Relaxed structures: Al0.4375Ga0.5625As/MgS0.5625Se0.4375 on Al0.375Ga0.625As(110)

Each layer is strained to the substrate's lattice, and an alloy is one quasirandom cell.

Bulk MgS0.5625Se0.4375, strained in its (110) plane (16 Mg, 9 S and 7 Se atoms), relaxed in r2SCAN+rVV10:
32
Lattice="7.9988 0 0 0 11.312 0 0 0 8.3189" pbc="T T T"
Mg 3.938 0.088 1.046
Mg 0.063 0.031 1.11
S 2.011 4.196 1.069
S 5.99 4.195 1.074
Mg 0.002 5.577 1.102
Mg 3.999 5.597 1.1
S 2.015 9.902 1.074
Se 5.985 9.901 1.083
S 0.027 1.437 3.101
S 3.973 1.43 3.098
Mg 5.997 2.773 3.057
Mg 2.003 2.86 3.119
S 0.026 7.006 3.096
S 3.973 7.014 3.088
Mg 5.997 8.369 3.118
Mg 2.002 8.457 3.052
Mg 0.002 0.091 5.134
Mg 0.059 5.654 5.139
Mg 3.936 5.682 5.127
Mg 3.996 0.164 5.198
S 2.01 4.202 5.17
Se 5.986 4.194 5.167
Se 2.019 9.889 5.166
Se 5.979 9.897 5.157
Se 0.025 1.427 7.3
S 3.976 1.436 7.303
Mg 2.057 2.939 7.279
Mg 5.943 2.864 7.344
Se 0.019 6.998 7.303
Se 3.979 7.003 7.3
Mg 6 8.517 7.281
Mg 1.998 8.574 7.346

A superlattice of the two layers (14 Al, 32 As, 18 Ga, 32 Mg, 18 S and 14 Se atoms), relaxed in r2SCAN:
128
Lattice="7.9988 0 0 0 11.312 0 0 0 32.6467" pbc="T T T"
Al 3.996 0.106 1.017
As 1.997 4.324 1.022
As 6.005 4.33 1.038
As 2.009 10.03 1.027
As 5.989 10.033 1.018
Al 0.002 0.066 1.078
Al 0.005 5.705 1.083
Ga 3.998 5.682 1.144
As 0.002 1.562 3.018
As 3.998 1.564 2.996
Al 2 2.975 3.039
As 0.001 7.23 3
As 4 7.235 3.03
Al 2 8.648 3.026
Al 5.999 8.649 3.018
Ga 5.999 2.973 3.054
Ga 4.001 0.145 5.002
Ga 7.998 0.145 5.021
As 1.999 4.389 5.035
As 6.001 4.39 5.046
Ga 0 5.809 5.012
Ga 4.001 5.802 5.029
As 2.001 10.038 5.042
As 5.999 10.037 5.034
As 0 1.559 7.024
As 3.999 1.556 7.012
Ga 2.001 2.976 7.031
Ga 5.998 2.973 7.037
As 0.003 7.215 7.022
As 3.996 7.217 7.028
Al 1.998 8.635 7.042
Ga 5.999 8.627 7.031
Al 4.001 0.144 9.017
Al 7.997 0.143 9.022
As 1.997 4.383 9.039
As 6.002 4.383 9.042
Al 0 5.8 9.022
Ga 4.001 5.795 9.023
As 2 10.044 9.047
As 5.999 10.043 9.032
As 0.001 1.557 11.02
As 3.999 1.553 11.022
Al 2.002 2.968 11.041
Ga 5.997 2.971 11.049
As 0 7.216 11.019
As 3.999 7.217 11.021
Al 6 8.628 11.031
Al 1.999 8.63 11.052
Ga 0.003 0.16 13.033
Ga 3.996 0.159 13.038
As 2 4.394 13.037
As 5.998 4.401 13.045
Ga 0.006 5.816 13.033
Ga 3.994 5.817 13.03
As 5.999 10.051 13.033
As 2 10.044 13.062
Ga 5.999 8.5 14.921
Ga 2 2.894 14.963
Ga 5.998 2.881 14.961
Al 2 8.565 15.014
As 0.005 1.513 15.055
As 3.994 1.51 15.066
As 0.016 7.157 15.058
As 3.983 7.158 15.053
S 1.999 4.111 17.032
S 6 4.106 17.016
Mg 4.002 5.527 17.048
S 2 9.748 17.023
Mg 7.996 5.532 17.06
Se 5.999 9.761 17.069
Mg 0.058 11.254 17.088
Mg 3.941 11.256 17.112
Mg 5.995 2.645 18.997
Mg 2.002 8.282 19.026
S 0.027 1.31 19.095
S 3.972 1.304 19.131
Mg 2.002 2.73 19.083
S 0.023 6.862 19.114
S 3.976 6.862 19.094
Mg 5.996 8.214 19.11
Se 5.99 4.045 21.129
S 2.009 4.053 21.144
Mg 0.064 5.503 21.139
Mg 3.935 5.523 21.122
Se 2.016 9.749 21.12
Se 5.98 9.762 21.133
Mg 0.004 11.274 21.122
Mg 3.992 0.023 21.213
Se 0.023 1.289 23.293
S 3.975 1.302 23.308
Mg 5.943 2.732 23.32
Mg 2.055 2.804 23.262
Se 0.022 6.857 23.295
Se 3.976 6.859 23.288
Mg 1.998 8.437 23.309
Mg 6 8.368 23.255
S 2.009 4.064 25.37
S 5.99 4.068 25.365
Mg 0.003 5.447 25.417
Mg 3.997 5.464 25.419
S 2.014 9.758 25.359
Se 5.984 9.758 25.377
Mg 0.065 11.198 25.418
Mg 3.933 11.255 25.361
Mg 5.993 2.636 27.328
Mg 2.006 8.302 27.319
S 0.025 1.302 27.407
S 3.975 1.287 27.415
Mg 2.007 2.715 27.403
S 0.024 6.866 27.417
S 3.977 6.87 27.413
Mg 5.995 8.231 27.408
Se 5.987 4.046 29.445
Mg 0.061 5.501 29.448
Mg 3.939 5.532 29.449
Se 2.014 9.747 29.422
Se 5.985 9.754 29.448
Mg 0.002 11.257 29.426
S 2.013 4.056 29.453
Mg 3.997 11.308 29.497
Se 0.015 1.311 31.616
S 3.984 1.29 31.638
Mg 2.066 2.839 31.576
Mg 5.932 2.781 31.65
Se 0.006 6.917 31.607
Se 3.992 6.917 31.614
Mg 2.007 8.494 31.633
Mg 5.991 8.478 31.639
